Relaxed structures from a DFT study of the Si vacancy at the Si core of the Frank partial of vacancy type in SiC (P63mc)

They can include metastable forms and reference structures, such as a clean host or a free molecule. Learned potentials proposed many of the starting structures, and made any amorphous part.

The defect in the perfect supercell (C384Si383), relaxed in r2SCAN:
767
Lattice="15.992 -20.1532 0 15.992 20.1532 0 0 0 12.3107" pbc="T T T"
Si 17.77 -17.637 0.002
C 17.769 -15.741 0.001
Si 15.992 -15.117 0.001
C 10.661 -13.228 0
C 15.992 -13.228 0.001
C 21.324 -13.226 0
Si 14.215 -12.597 0.001
Si 19.546 -12.596 0
C 8.884 -10.702 0
C 14.215 -10.702 0
C 19.546 -10.702 0
Si 10.661 -10.078 0
Si 15.992 -10.078 0
Si 21.323 -10.078 0
C 10.661 -8.19 0
C 15.992 -8.19 0
C 21.322 -8.189 0
Si 7.108 -7.558 -0.001
Si 12.438 -7.559 0
Si 17.768 -7.559 0
Si 23.099 -7.558 0
C 12.439 -5.664 0
C 17.769 -5.664 0
C 23.099 -5.663 0
Si 10.662 -5.04 -0.001
Si 15.992 -5.04 0
Si 21.322 -5.04 0
Si 26.652 -5.04 0
C 10.663 -3.151 -0.001
C 15.992 -3.151 0
C 21.321 -3.151 0
C 26.648 -3.151 0.001
Si 8.887 -2.52 -0.001
Si 14.216 -2.52 0
Si 19.545 -2.52 0
Si 24.873 -2.52 0
C 8.887 -0.625 -0.001
C 14.216 -0.626 0
C 19.545 -0.625 0
C 24.875 -0.625 0.001
C 30.202 -0.626 0.003
Si 10.663 -0.001 0
Si 15.993 -0.002 0
Si 21.322 -0.001 0
Si 26.651 -0.001 0.001
C 5.335 1.89 -0.001
C 10.663 1.888 0
C 15.993 1.887 0
C 21.323 1.887 0
C 26.652 1.888 0.001
Si 7.112 2.52 -0.001
Si 12.44 2.518 0
Si 17.769 2.518 0
Si 23.099 2.518 0.001
Si 28.429 2.519 0.001
C 7.11 4.415 0
C 12.439 4.413 0
C 17.769 4.413 0
C 23.099 4.413 0
C 28.43 4.413 0.001
Si 5.333 5.039 0
Si 10.662 5.037 0
Si 15.992 5.036 0
Si 21.323 5.037 0
Si 26.653 5.037 0.001
C 10.662 6.925 0
C 15.992 6.924 0
C 21.323 6.925 0
Si 8.885 7.557 0
Si 14.215 7.555 0
Si 19.546 7.556 0
Si 24.876 7.557 0
C 14.214 9.449 0
C 8.884 9.452 0
C 19.546 9.45 -0.001
Si 10.661 10.075 0
Si 15.992 10.072 -0.001
Si 21.323 10.074 -0.001
C 10.66 11.964 0
Si 12.437 12.594 0
C 12.437 14.489 0
Si 15.994 15.092 0.004
Si 14.203 17.639 0.012
Si 15.104 -17.638 1.541
C 15.103 -15.741 1.54
Si 13.327 -15.117 1.54
Si 18.658 -15.117 1.539
C 13.327 -13.228 1.539
C 18.658 -13.228 1.539
Si 11.55 -12.597 1.539
Si 16.881 -12.597 1.539
C 11.55 -10.702 1.539
C 16.88 -10.702 1.539
C 22.211 -10.701 1.539
Si 7.996 -10.078 1.538
Si 13.327 -10.078 1.539
Si 18.657 -10.078 1.539
C 7.996 -8.189 1.538
C 13.326 -8.19 1.539
C 18.657 -8.19 1.539
C 23.987 -8.189 1.539
Si 9.773 -7.558 1.538
Si 15.103 -7.559 1.539
Si 20.434 -7.558 1.539
Si 25.764 -7.558 1.539
C 9.773 -5.663 1.538
C 15.104 -5.664 1.539
C 20.434 -5.664 1.539
C 25.764 -5.663 1.539
Si 7.996 -5.039 1.538
Si 13.327 -5.04 1.539
Si 18.657 -5.04 1.539
Si 23.987 -5.04 1.539
C 2.853 -3.21 1.528
C 7.998 -3.15 1.538
C 13.328 -3.151 1.539
C 18.657 -3.151 1.539
C 23.985 -3.151 1.539
C 29.308 -3.15 1.541
Si 6.221 -2.519 1.537
Si 11.551 -2.52 1.538
Si 16.88 -2.52 1.539
Si 22.209 -2.52 1.539
Si 27.534 -2.519 1.54
C 6.222 -0.623 1.538
C 11.551 -0.625 1.538
C 16.881 -0.626 1.539
C 22.21 -0.625 1.539
C 27.539 -0.624 1.54
Si 2.689 -0.008 1.541
Si 7.999 -0.001 1.538
Si 13.328 -0.002 1.539
Si 18.657 -0.002 1.539
Si 23.986 -0.001 1.539
Si 29.316 0.003 1.541
C 2.675 1.895 1.54
C 7.999 1.888 1.539
C 13.328 1.887 1.539
C 18.658 1.887 1.539
C 23.987 1.888 1.539
C 29.317 1.889 1.54
Si 4.45 2.523 1.539
Si 9.775 2.519 1.539
Si 15.104 2.518 1.539
Si 20.434 2.518 1.539
Si 25.764 2.519 1.54
C 4.446 4.417 1.539
C 9.774 4.413 1.539
C 15.104 4.413 1.539
C 20.434 4.413 1.539
C 25.765 4.413 1.54
Si 7.998 5.038 1.539
Si 13.327 5.036 1.539
Si 18.658 5.036 1.539
Si 23.988 5.037 1.539
C 7.997 6.926 1.539
C 13.327 6.925 1.539
C 18.658 6.925 1.539
C 23.988 6.926 1.539
Si 6.22 7.558 1.539
Si 11.55 7.556 1.539
Si 16.881 7.555 1.539
Si 22.211 7.556 1.539
C 16.88 9.449 1.538
C 11.549 9.451 1.539
C 22.211 9.451 1.538
Si 7.996 10.076 1.539
Si 13.326 10.073 1.539
Si 18.657 10.073 1.538
C 13.325 11.961 1.539
C 18.657 11.961 1.538
Si 15.101 12.588 1.538
Si 20.436 12.59 1.538
C 15.1 14.481 1.537
C 20.439 14.482 1.537
Si 13.325 15.113 1.539
Si 18.647 15.101 1.534
C 0.895 -0.435 1.55
C 15.988 -18.26 3.086
Si 17.769 -17.636 3.078
C 17.769 -15.74 3.078
Si 15.992 -15.117 3.079
C 10.661 -13.227 3.078
C 15.992 -13.228 3.078
C 21.324 -13.226 3.078
Si 14.215 -12.597 3.078
Si 19.546 -12.596 3.078
C 8.884 -10.702 3.077
C 14.215 -10.702 3.078
C 19.546 -10.702 3.078
Si 10.661 -10.078 3.078
Si 15.992 -10.078 3.078
Si 21.323 -10.078 3.078
C 10.661 -8.189 3.077
C 15.992 -8.19 3.078
C 21.322 -8.189 3.078
Si 7.107 -7.558 3.077
Si 12.438 -7.559 3.078
Si 17.768 -7.559 3.078
Si 23.099 -7.558 3.078
C 7.108 -5.663 3.077
C 12.438 -5.664 3.078
C 17.769 -5.664 3.078
C 23.099 -5.663 3.078
Si 5.33 -5.038 3.076
Si 10.662 -5.04 3.077
Si 15.992 -5.04 3.078
Si 21.322 -5.04 3.078
Si 26.652 -5.039 3.078
C 10.663 -3.151 3.077
C 15.992 -3.151 3.078
C 21.321 -3.151 3.078
C 26.648 -3.15 3.079
C 5.34 -3.149 3.081
Si 3.553 -2.506 3.089
Si 8.887 -2.52 3.077
Si 14.216 -2.52 3.078
Si 19.545 -2.52 3.078
Si 24.872 -2.52 3.078
C 3.563 -0.62 3.085
C 8.887 -0.625 3.078
C 14.216 -0.625 3.078
C 19.545 -0.625 3.078
C 24.874 -0.625 3.078
C 30.198 -0.621 3.082
Si 5.338 0.001 3.08
Si 10.663 -0.001 3.077
Si 15.993 -0.002 3.078
Si 21.322 -0.001 3.078
Si 26.651 0 3.079
C 5.335 1.89 3.079
C 10.663 1.888 3.078
C 15.993 1.887 3.078
C 21.323 1.887 3.078
C 26.652 1.888 3.079
Si 7.111 2.52 3.078
Si 12.44 2.518 3.078
Si 17.769 2.518 3.078
Si 23.099 2.518 3.078
Si 28.429 2.519 3.079
C 7.11 4.415 3.078
C 12.439 4.413 3.078
C 17.769 4.413 3.078
C 23.099 4.413 3.078
C 28.43 4.414 3.079
Si 5.333 5.039 3.078
Si 10.662 5.037 3.078
Si 15.992 5.036 3.078
Si 21.323 5.037 3.078
Si 26.653 5.037 3.078
C 10.662 6.925 3.078
C 15.992 6.925 3.078
C 21.323 6.925 3.078
Si 8.885 7.557 3.078
Si 14.215 7.555 3.078
Si 19.546 7.556 3.078
Si 24.876 7.557 3.078
C 14.215 9.45 3.078
C 8.884 9.452 3.078
C 19.546 9.45 3.077
Si 10.661 10.075 3.078
Si 15.992 10.072 3.077
Si 21.323 10.074 3.078
C 10.66 11.964 3.078
C 15.991 11.96 3.077
C 21.323 11.963 3.078
Si 12.437 12.594 3.078
Si 17.768 12.592 3.076
C 12.437 14.49 3.077
C 17.767 14.488 3.075
Si 15.992 15.102 3.067
Si 14.193 17.645 3.073
Si 15.982 20.144 3.098
C 15.891 16.945 3.232
Si 15.1 -17.631 4.622
C 15.102 -15.737 4.619
Si 13.325 -15.115 4.618
Si 18.658 -15.116 4.617
C 13.326 -13.227 4.617
C 18.658 -13.227 4.617
Si 11.549 -12.596 4.617
Si 16.881 -12.597 4.617
C 11.549 -10.702 4.617
C 16.88 -10.702 4.617
C 22.211 -10.701 4.617
Si 7.996 -10.078 4.616
Si 13.326 -10.078 4.617
Si 18.657 -10.078 4.617
C 7.996 -8.189 4.616
C 13.326 -8.19 4.616
C 18.657 -8.19 4.617
C 23.987 -8.189 4.617
Si 9.773 -7.558 4.616
Si 15.103 -7.559 4.617
Si 20.434 -7.558 4.617
Si 25.764 -7.558 4.617
C 9.774 -5.664 4.616
C 15.104 -5.664 4.617
C 20.433 -5.664 4.617
C 25.763 -5.663 4.617
Si 7.997 -5.039 4.616
Si 13.327 -5.04 4.616
Si 18.657 -5.04 4.617
Si 23.987 -5.04 4.617
C 8.001 -3.151 4.617
C 13.328 -3.151 4.616
C 18.657 -3.151 4.617
C 23.985 -3.151 4.617
C 2.667 -3.147 4.617
C 29.302 -3.15 4.624
Si 6.226 -2.518 4.619
Si 11.552 -2.52 4.616
Si 16.881 -2.52 4.616
Si 22.209 -2.52 4.617
Si 27.531 -2.519 4.621
C 0.892 -0.62 4.626
C 6.224 -0.623 4.618
C 11.552 -0.625 4.616
C 16.881 -0.626 4.617
C 22.21 -0.625 4.617
C 27.537 -0.624 4.619
Si 2.668 0.005 4.619
Si 8 0 4.617
Si 13.328 -0.002 4.616
Si 18.657 -0.002 4.617
Si 23.986 -0.001 4.617
Si 29.313 0 4.621
C 2.667 1.891 4.618
C 7.999 1.889 4.617
C 13.328 1.887 4.617
C 18.658 1.887 4.617
C 23.987 1.888 4.617
C 29.316 1.888 4.62
Si 4.444 2.521 4.617
Si 9.775 2.519 4.617
Si 15.105 2.518 4.617
Si 20.434 2.518 4.617
Si 25.764 2.519 4.618
C 4.444 4.415 4.617
C 9.774 4.414 4.617
C 15.104 4.413 4.617
C 20.434 4.413 4.617
C 25.765 4.413 4.617
Si 7.998 5.038 4.617
Si 13.328 5.036 4.617
Si 18.658 5.036 4.617
Si 23.988 5.037 4.617
C 7.997 6.926 4.617
C 13.327 6.925 4.617
C 18.658 6.925 4.616
C 23.988 6.926 4.617
Si 6.22 7.558 4.617
Si 11.55 7.556 4.617
Si 16.881 7.555 4.616
Si 22.211 7.557 4.617
C 16.881 9.45 4.616
C 11.549 9.45 4.617
C 22.211 9.451 4.616
Si 7.996 10.076 4.617
Si 13.326 10.073 4.616
Si 18.657 10.075 4.616
C 13.324 11.961 4.616
C 18.657 11.964 4.615
Si 15.101 12.589 4.617
Si 20.434 12.596 4.615
C 15.099 14.482 4.62
C 20.433 14.491 4.614
Si 13.324 15.115 4.617
Si 18.656 15.117 4.613
Si 16.893 17.647 4.619
C 15.992 -18.264 6.158
Si 17.769 -17.633 6.156
C 17.769 -15.739 6.156
Si 15.992 -15.115 6.157
C 10.661 -13.227 6.156
C 15.992 -13.227 6.156
C 21.323 -13.227 6.156
Si 14.215 -12.596 6.156
Si 19.546 -12.596 6.156
C 8.884 -10.702 6.155
C 14.215 -10.702 6.156
C 19.546 -10.702 6.156
Si 10.661 -10.078 6.155
Si 15.992 -10.078 6.156
Si 21.323 -10.078 6.156
C 10.661 -8.189 6.155
C 15.992 -8.19 6.155
C 21.322 -8.189 6.155
Si 7.107 -7.558 6.154
Si 12.438 -7.558 6.155
Si 17.769 -7.559 6.155
Si 23.099 -7.558 6.155
C 7.107 -5.663 6.154
C 12.439 -5.664 6.155
C 17.769 -5.664 6.155
C 23.098 -5.664 6.156
Si 5.33 -5.039 6.154
Si 10.662 -5.04 6.155
Si 15.992 -5.04 6.155
Si 21.322 -5.04 6.156
Si 26.651 -5.04 6.156
C 10.664 -3.151 6.155
C 15.992 -3.151 6.155
C 21.321 -3.151 6.156
C 26.647 -3.151 6.159
C 5.333 -3.149 6.155
Si 3.557 -2.517 6.155
Si 8.888 -2.519 6.155
Si 14.216 -2.52 6.155
Si 19.545 -2.52 6.155
Si 24.872 -2.52 6.157
C 3.556 -0.623 6.156
C 8.888 -0.625 6.155
C 14.216 -0.625 6.155
C 19.545 -0.625 6.155
C 24.874 -0.625 6.157
C 30.207 -0.624 6.157
Si -0.001 0 6.161
Si 5.334 0.001 6.156
Si 10.664 -0.001 6.155
Si 15.993 -0.002 6.155
Si 21.322 -0.001 6.156
Si 26.65 -0.001 6.157
C 5.332 1.889 6.156
C 10.664 1.888 6.155
C 15.993 1.887 6.155
C 21.322 1.887 6.156
C 26.652 1.888 6.157
Si 7.11 2.519 6.155
Si 12.44 2.518 6.155
Si 17.77 2.518 6.155
Si 23.099 2.519 6.156
Si 28.428 2.519 6.158
C 7.109 4.414 6.155
C 12.439 4.413 6.155
C 17.769 4.413 6.155
C 23.099 4.413 6.156
C 28.429 4.414 6.157
Si 5.332 5.038 6.155
Si 10.662 5.037 6.155
Si 15.993 5.036 6.155
Si 21.323 5.037 6.155
Si 26.653 5.037 6.156
C 10.662 6.926 6.155
C 15.992 6.925 6.155
C 21.323 6.926 6.155
Si 8.885 7.557 6.155
Si 14.215 7.556 6.155
Si 19.546 7.556 6.155
Si 24.876 7.557 6.155
C 8.884 9.451 6.155
C 14.215 9.45 6.155
C 19.546 9.451 6.155
Si 10.661 10.075 6.155
Si 15.992 10.073 6.155
Si 21.323 10.076 6.155
C 10.66 11.963 6.155
C 15.992 11.961 6.155
C 21.322 11.965 6.154
Si 12.437 12.594 6.155
Si 17.768 12.595 6.154
C 12.436 14.489 6.156
C 17.768 14.491 6.152
Si 15.991 15.115 6.153
C 15.991 17.003 6.162
Si 14.213 17.633 6.155
Si 15.103 -17.634 7.696
C 15.103 -15.74 7.695
Si 13.326 -15.116 7.695
Si 18.658 -15.115 7.695
C 13.326 -13.227 7.695
C 18.658 -13.227 7.695
Si 11.55 -12.596 7.695
Si 16.881 -12.596 7.695
C 11.55 -10.702 7.694
C 16.88 -10.702 7.695
C 22.211 -10.701 7.694
Si 7.996 -10.078 7.694
Si 13.327 -10.078 7.694
Si 18.657 -10.078 7.694
C 7.996 -8.189 7.693
C 13.327 -8.19 7.694
C 18.657 -8.189 7.694
C 23.987 -8.189 7.694
Si 9.773 -7.558 7.694
Si 15.104 -7.559 7.694
Si 20.434 -7.558 7.694
Si 25.764 -7.559 7.694
C 9.773 -5.663 7.694
C 15.104 -5.664 7.694
C 20.433 -5.664 7.695
C 25.763 -5.664 7.695
Si 7.997 -5.039 7.693
Si 13.327 -5.04 7.694
Si 18.657 -5.04 7.694
Si 23.986 -5.04 7.695
C 7.999 -3.151 7.693
C 13.329 -3.151 7.694
C 18.657 -3.151 7.694
C 23.984 -3.151 7.695
C 29.317 -3.151 7.696
C 2.668 -3.149 7.692
Si 6.223 -2.519 7.692
Si 11.553 -2.52 7.693
Si 16.881 -2.52 7.694
Si 22.208 -2.52 7.695
Si 27.539 -2.52 7.695
C 0.89 -0.624 7.696
C 6.222 -0.624 7.693
C 11.552 -0.625 7.694
C 16.881 -0.626 7.694
C 22.209 -0.625 7.695
C 27.54 -0.625 7.695
Si 2.667 0.001 7.695
Si 7.999 -0.001 7.694
Si 13.329 -0.002 7.694
Si 18.657 -0.002 7.694
Si 23.986 -0.001 7.695
Si 29.318 -0.002 7.696
C 2.666 1.889 7.695
C 7.998 1.888 7.694
C 13.328 1.887 7.694
C 18.658 1.887 7.694
C 23.987 1.888 7.695
C 29.318 1.887 7.696
Si 4.444 2.52 7.694
Si 9.775 2.519 7.694
Si 15.105 2.518 7.694
Si 20.434 2.518 7.695
Si 25.763 2.519 7.695
C 4.443 4.415 7.694
C 9.774 4.413 7.694
C 15.104 4.413 7.694
C 20.434 4.413 7.694
C 25.764 4.414 7.695
Si 7.997 5.037 7.694
Si 13.328 5.036 7.694
Si 18.658 5.036 7.694
Si 23.988 5.037 7.695
C 7.997 6.926 7.694
C 13.327 6.925 7.694
C 18.658 6.925 7.694
C 23.988 6.926 7.694
Si 6.22 7.557 7.694
Si 11.55 7.556 7.694
Si 16.881 7.555 7.694
Si 22.211 7.557 7.694
C 16.881 9.449 7.693
C 11.55 9.451 7.694
C 22.211 9.452 7.693
Si 7.996 10.075 7.694
Si 13.327 10.074 7.694
Si 18.657 10.075 7.693
C 13.326 11.963 7.694
C 18.657 11.964 7.693
Si 15.103 12.594 7.693
Si 20.434 12.596 7.693
C 15.103 14.489 7.693
C 20.434 14.491 7.693
Si 13.326 15.113 7.694
Si 18.657 15.114 7.692
Si 16.884 17.636 7.694
C 15.992 -18.266 9.234
Si 17.769 -17.633 9.233
C 17.769 -15.739 9.233
Si 15.992 -15.116 9.234
C 10.661 -13.227 9.233
C 15.992 -13.227 9.233
C 21.323 -13.227 9.233
Si 14.215 -12.596 9.233
Si 19.546 -12.596 9.233
C 8.884 -10.702 9.233
C 14.215 -10.702 9.233
C 19.546 -10.702 9.233
Si 10.661 -10.078 9.233
Si 15.992 -10.078 9.233
Si 21.323 -10.078 9.233
C 10.661 -8.19 9.233
C 15.992 -8.19 9.233
C 21.322 -8.189 9.233
Si 7.107 -7.558 9.232
Si 12.438 -7.558 9.233
Si 17.769 -7.559 9.233
Si 23.099 -7.558 9.233
C 7.108 -5.663 9.232
C 12.439 -5.664 9.233
C 17.769 -5.664 9.233
C 23.098 -5.664 9.233
Si 5.331 -5.039 9.232
Si 10.662 -5.04 9.232
Si 15.992 -5.04 9.233
Si 21.322 -5.04 9.233
Si 26.652 -5.04 9.233
C 10.665 -3.151 9.232
C 15.992 -3.151 9.233
C 21.321 -3.151 9.234
C 26.649 -3.151 9.232
C 5.335 -3.15 9.23
Si 3.559 -2.518 9.228
Si 8.889 -2.519 9.231
Si 14.216 -2.52 9.233
Si 19.545 -2.52 9.233
Si 24.873 -2.52 9.233
C 3.557 -0.623 9.232
C 8.888 -0.625 9.232
C 14.216 -0.625 9.233
C 19.545 -0.625 9.233
C 24.875 -0.625 9.233
C 30.208 -0.626 9.235
Si 0 -0.002 9.233
Si 5.334 0.001 9.232
Si 10.664 -0.001 9.232
Si 15.993 -0.002 9.233
Si 21.322 -0.001 9.233
Si 26.651 -0.001 9.234
C 5.333 1.889 9.233
C 10.664 1.888 9.233
C 15.993 1.887 9.233
C 21.322 1.887 9.233
C 26.652 1.887 9.234
Si 7.11 2.519 9.233
Si 12.44 2.518 9.233
Si 17.769 2.518 9.233
Si 23.099 2.519 9.234
Si 28.429 2.518 9.234
C 7.109 4.414 9.233
C 12.439 4.413 9.233
C 17.77 4.413 9.233
C 23.099 4.413 9.233
C 28.43 4.413 9.234
Si 5.332 5.038 9.233
Si 10.662 5.037 9.233
Si 15.993 5.036 9.233
Si 21.323 5.037 9.233
Si 26.653 5.037 9.234
C 10.662 6.925 9.233
C 15.992 6.925 9.233
C 21.323 6.925 9.233
Si 8.885 7.557 9.233
Si 14.215 7.555 9.233
Si 19.546 7.556 9.232
Si 24.876 7.557 9.233
C 14.215 9.45 9.233
C 8.884 9.451 9.233
C 19.546 9.451 9.232
Si 10.661 10.075 9.233
Si 15.992 10.072 9.232
Si 21.323 10.075 9.232
C 10.66 11.963 9.233
C 15.993 11.96 9.231
C 21.323 11.964 9.232
Si 12.437 12.594 9.233
Si 17.768 12.594 9.232
C 12.436 14.489 9.233
C 17.769 14.49 9.232
Si 15.991 15.112 9.233
C 15.993 17.001 9.227
Si 14.215 17.632 9.236
Si 15.102 -17.634 10.771
C 15.103 -15.739 10.772
Si 13.326 -15.116 10.773
Si 18.658 -15.116 10.773
C 13.326 -13.227 10.772
C 18.658 -13.228 10.772
Si 11.549 -12.596 10.772
Si 16.881 -12.597 10.773
C 11.55 -10.702 10.772
C 16.88 -10.702 10.772
C 22.211 -10.701 10.772
Si 7.996 -10.078 10.771
Si 13.326 -10.078 10.772
Si 18.657 -10.078 10.772
C 7.996 -8.189 10.771
C 13.326 -8.19 10.772
C 18.657 -8.19 10.772
C 23.987 -8.189 10.772
Si 9.773 -7.558 10.771
Si 15.103 -7.559 10.772
Si 20.434 -7.558 10.772
Si 25.764 -7.558 10.772
C 9.774 -5.664 10.771
C 15.104 -5.664 10.772
C 20.433 -5.664 10.772
C 25.764 -5.664 10.772
Si 7.997 -5.04 10.771
Si 13.327 -5.04 10.772
Si 18.657 -5.04 10.772
Si 23.987 -5.04 10.772
C 2.672 -3.15 10.764
C 8.003 -3.151 10.768
C 13.328 -3.151 10.772
C 18.657 -3.151 10.772
C 23.985 -3.151 10.772
C 29.309 -3.152 10.769
Si 6.229 -2.518 10.765
Si 11.552 -2.52 10.771
Si 16.88 -2.52 10.772
Si 22.209 -2.52 10.772
Si 27.534 -2.52 10.771
C 0.893 -0.625 10.769
C 6.225 -0.623 10.769
C 11.552 -0.625 10.771
C 16.881 -0.626 10.772
C 22.21 -0.625 10.772
C 27.539 -0.625 10.773
Si 2.669 0.004 10.771
Si 8 0 10.77
Si 13.328 -0.002 10.772
Si 18.657 -0.002 10.772
Si 23.986 -0.001 10.772
Si 29.316 -0.003 10.772
C 2.667 1.89 10.772
C 7.999 1.889 10.771
C 13.328 1.887 10.772
C 18.658 1.887 10.772
C 23.987 1.887 10.772
C 29.317 1.886 10.773
Si 4.445 2.52 10.772
Si 9.775 2.519 10.771
Si 15.105 2.518 10.772
Si 20.434 2.518 10.772
Si 25.764 2.519 10.773
C 4.444 4.415 10.772
C 9.774 4.414 10.772
C 15.104 4.413 10.772
C 20.434 4.413 10.772
C 25.764 4.413 10.772
Si 7.998 5.038 10.772
Si 13.328 5.036 10.772
Si 18.658 5.036 10.772
Si 23.988 5.037 10.772
C 7.997 6.926 10.772
C 13.327 6.925 10.772
C 18.658 6.925 10.771
C 23.988 6.926 10.772
Si 6.22 7.558 10.772
Si 11.55 7.556 10.772
Si 16.881 7.555 10.771
Si 22.211 7.556 10.771
C 11.549 9.45 10.772
C 16.881 9.449 10.771
C 22.211 9.451 10.771
Si 7.996 10.075 10.772
Si 13.325 10.072 10.772
Si 18.657 10.073 10.771
C 13.324 11.96 10.771
C 18.658 11.962 10.77
Si 15.101 12.586 10.768
Si 20.434 12.595 10.771
C 15.098 14.475 10.764
C 20.434 14.49 10.771
Si 13.326 15.112 10.772
Si 18.657 15.114 10.771
Si 16.898 17.64 10.77
C 15.902 16.928 12.155
C 15.99 -18.264 12.308
C 7.108 -5.664 12.309
Si 5.331 -5.038 12.309
C 5.345 -3.149 12.3
Si 3.561 -2.508 12.29
C 3.563 -0.62 12.305
Si 5.338 0.001 12.308
C 15.991 11.959 12.309
C 21.323 11.962 12.309
Si 17.769 12.589 12.308
C 17.769 14.482 12.307
Si 15.985 20.139 12.3
